Relaxed point defects in Mg3TeO6 (R-3)

Each is one defect in a periodic cell, named by the atoms that it adds and removes. Nearby atoms may have rearranged, and its site needn't be the most stable one. Unless it was free, the lattice is the bulk crystal's, which may come from another functional.

One O vacancy (Mg24O47Te8), relaxed in r2SCAN:
79
Lattice="0 0 -10.3227 -8.6004 4.9654 -3.4409 0 9.9308 3.4409" pbc="T T T"
Mg -6.375 4.516 -11.515
O -7.96 8.303 -11.126
O -7.593 11.127 -10.967
Te -4.3 7.445 -10.315
O -6.996 4.741 -9.634
O -5.28 11.12 -9.602
Mg -3.006 4.17 -9.065
O -3.736 6.05 -9.139
O -5.78 7.66 -9.128
Mg -7.803 7.949 -9.083
O -3.353 8.621 -9.127
Mg -7.286 11.62 -9.04
O -7.933 13.54 -9.032
Mg -0.946 2.016 -8.079
O -2.867 2.351 -8.077
Mg -5.62 5.784 -8.137
Mg -2.138 7.198 -8.107
Mg -5.077 9.431 -8.129
O -7.106 9.751 -8.089
O -4.93 3.88 -8.04
O -1.594 5.148 -7.566
O -7.602 6.267 -7.619
O -3.623 10.892 -7.576
O -5.838 12.571 -7.506
Te -8.596 9.94 -6.896
O -0.635 1.503 -6.182
O -5.284 6.219 -6.215
O -2.687 7.236 -6.178
O -4.913 8.976 -6.166
O -3.414 3.689 -5.676
Mg -7.302 6.635 -5.67
O -7.985 8.57 -5.715
O -7.705 11.141 -5.69
Mg -2.118 5.276 -5.611
O -1.459 10.198 -5.577
Mg -3.481 10.44 -5.603
Mg -6.42 12.704 -5.579
Te -4.298 7.458 -5.155
Mg -2.19 2.181 -4.697
O -0.901 3.772 -4.653
Mg -5.102 4.461 -4.687
O -7.059 4.79 -4.745
Mg -1.26 8.309 -4.729
Mg -6.486 9.637 -4.727
O -0.592 6.356 -4.637
O -5.212 11.219 -4.618
O -3.703 5.939 -4.136
O -5.918 7.663 -4.113
O -3.309 8.728 -4.12
O -7.987 13.398 -4.123
Te -8.451 5.145 -3.36
Te -4.333 12.424 -3.419
O -2.691 2.279 -2.763
O -6.988 9.738 -2.763
O -4.927 3.97 -2.711
O -0.999 8.636 -2.732
O -1.487 5.147 -2.256
O -3.703 11.038 -2.251
Mg -3.507 5.461 -2.193
Mg -6.322 7.871 -2.172
Mg -2.97 9.13 -2.176
O -5.806 12.567 -2.214
Mg -7.817 13.001 -2.135
Te -8.596 9.92 -1.731
Te -0.005 9.925 -1.719
O -0.573 1.43 -1.3
Mg -1.297 3.288 -1.292
Mg -0.794 6.938 -1.25
O -5.308 6.287 -1.22
O -2.84 7.221 -1.207
O -4.849 8.861 -1.173
Mg -5.599 10.76 -1.229
O -3.301 3.778 -0.697
O -1.606 10.141 -0.683
O -1.003 3.691 0.674
O -0.614 6.502 0.74
Mg -2.036 10.224 1.316
Te -4.263 12.388 1.734
O -0.84 8.81 2.402
